Relaxed point defects in TaGeIr (F-43m)

Each is one defect in a periodic cell, named by the atoms that it adds and removes. Nearby atoms may have rearranged, and its site needn't be the most stable one. Unless it was free, the lattice is the bulk crystal's, which may come from another functional.

One interstitial H atom (Ge16HIr16Ta16, charge +1), relaxed in r2SCAN:
49
Lattice="-5.9838 5.9838 -5.9838 5.9838 5.9838 -5.9838 -5.9838 -5.9838 -5.9838" pbc="T T T"
Ir -7.458 4.505 -16.444
Ge -8.959 3.003 -14.958
Ta -5.966 3 -14.956
Ge -2.984 3.004 -14.948
Ge -2.902 9.009 -14.865
Ir -7.465 1.506 -13.457
Ir -4.477 4.505 -13.463
Ta -5.971 0.009 -11.957
Ge -2.979 0.01 -11.951
Ta -8.918 3.019 -12.005
Ge -5.96 3.004 -11.954
Ta -2.999 3 -11.962
Ge -0.07 3.023 -12.032
Ta -5.971 5.993 -11.959
Ge -2.98 5.994 -11.953
Ge -8.964 0.019 -11.95
Ta -2.977 8.984 -11.94
Ge 0.016 8.987 -11.948
Ir -7.478 -1.479 -10.462
Ir -4.477 1.505 -10.461
Ir -7.457 4.493 -10.462
Ir -1.495 4.492 -10.461
Ir -4.476 7.486 -10.461
Ta -8.965 0.018 -8.966
Ge -5.973 0.01 -8.961
Ta -2.981 0.01 -8.967
Ge 0.014 0.019 -8.963
Ta -5.955 3 -8.961
Ge -2.994 3.005 -8.958
Ge -5.972 5.994 -8.958
Ta -2.982 5.993 -8.966
Ge 0.013 5.992 -8.961
Ta -0.035 3.017 -8.919
Ir -7.477 -4.487 -7.478
Ir -4.476 -1.492 -7.481
Ir -7.46 1.497 -7.462
Ir -1.49 1.507 -7.466
Ir -4.476 4.506 -7.459
Ir 1.506 4.491 -7.458
Ta -5.972 -5.965 -5.973
Ta -5.97 0.004 -5.972
Ge -2.981 0.008 -5.967
Ta -2.988 3 -5.967
Ge 0.007 3.002 -5.955
Ir -4.476 -4.415 -4.478
H -4.477 -2.762 -4.483
Ir -4.476 1.497 -4.477
Ta -2.982 0.004 -2.983
Ta 0.008 3 -3

One interstitial H atom (Ge36HIr36Ta36, charge -1), relaxed in r2SCAN:
109
Lattice="0 -5.9838 11.9676 11.9676 0 5.9838 -5.9838 11.9676 0" pbc="T T T"
Ta 0 -0.002 0.004
Ir 1.5 1.496 1.496
Ir -1.499 4.489 1.497
Ge 0 -0.003 2.999
Ta 2.989 0.002 3.001
Ta 0.003 2.992 2.982
Ge 2.995 2.992 2.992
Ta -2.993 5.978 3
Ge -0.002 5.986 2.993
Ge -3.005 8.984 3.002
Ta 0.001 8.977 2.991
Ir -1.495 1.499 4.45
Ir 1.48 -1.48 4.502
Ir 4.499 1.5 4.482
Ir 1.501 4.493 4.485
Ir -1.5 7.49 4.482
Ir 4.488 7.481 4.491
Ir 1.497 10.472 4.488
Ge 2.99 -0.003 5.977
Ta 5.987 -0.001 5.98
Ge 8.973 -0.001 5.982
Ta -0.048 0.051 6.036
Ta -2.94 2.943 6.035
Ge 0.015 3.007 5.966
Ta 3.012 2.993 5.981
Ge 5.995 3.001 5.973
Ta 8.978 2.997 5.978
Ge -2.998 5.982 5.977
Ta 0 5.996 5.98
Ge 2.995 5.982 5.984
Ta 5.995 5.985 5.981
Ge 8.968 5.982 5.983
Ta -2.999 8.98 5.984
Ge -0.002 8.976 5.981
Ta 2.994 8.973 5.985
Ge 5.983 8.975 5.989
Ir 4.493 -1.498 7.476
H -1.45 1.535 7.541
Ir 1.546 1.493 7.472
Ir 7.477 1.5 7.472
Ir -1.5 4.539 7.473
Ir 4.499 4.491 7.478
Ir -4.491 7.481 7.476
Ir 1.498 7.482 7.479
Ir 7.474 7.481 7.493
Ir 4.487 10.47 7.48
Ta -0.069 2.916 8.905
Ta 0.001 -3.006 8.976
Ge 2.991 -2.992 8.974
Ge 0.015 -0.019 8.99
Ta 3.007 -0.004 8.974
Ge 5.986 -0.002 8.972
Ta 8.976 0 8.965
Ge -3.011 3.008 8.991
Ge 2.982 2.993 8.973
Ta 5.992 2.99 8.979
Ge 8.971 2.992 8.98
Ta -2.994 5.994 8.976
Ge 0.001 5.969 8.976
Ta 2.988 5.97 8.972
Ge 5.989 5.973 8.984
Ta 0.002 8.971 8.974
Ge 2.992 8.969 8.977
Ta 5.98 8.976 8.987
Ir 1.499 -1.498 10.474
Ir 7.479 -1.498 10.468
Ir -1.502 1.494 10.524
Ir 4.489 1.498 10.469
Ir -4.493 4.492 10.476
Ir 1.479 4.471 10.453
Ir 7.494 4.474 10.485
Ir -1.494 7.482 10.472
Ir 4.486 7.468 10.47
Ge -0.001 -2.994 11.966
Ta 2.996 -2.996 11.969
Ge 5.985 -2.997 11.967
Ta 8.976 -3.009 11.964
Ge 11.964 -2.99 11.962
Ta 0.002 -0.002 11.982
Ge 2.99 -0.001 11.967
Ta 5.977 -0.002 11.966
Ge 8.962 -0.014 11.954
Ta -2.996 2.991 11.987
Ge -0.001 2.993 11.958
Ta 2.986 2.989 11.958
Ge 5.986 2.994 11.965
Ge -2.993 5.982 11.969
Ta -0.001 5.971 11.96
Ge 2.981 5.969 11.955
Ta 5.987 5.974 11.967
Ir 7.48 -4.496 13.458
Ir 4.489 -1.498 13.463
Ir 10.472 -1.538 13.462
Ir 1.499 1.499 13.467
Ir 7.44 1.5 13.464
Ir -1.499 4.492 13.471
Ir 4.479 4.49 13.459
Ta 9.032 0.055 14.906
Ta 5.997 -2.989 14.954
Ge 8.972 -2.987 14.958
Ta 2.997 -0.001 14.959
Ge 5.991 -0.002 14.96
Ge 2.989 2.991 14.958
Ta 5.972 2.994 14.96
Ge -0.001 5.983 14.956
Ta 2.991 5.981 14.957
Ge 5.979 5.981 14.958
Ir 7.497 -1.48 16.438
Ir 10.469 -4.491 16.457
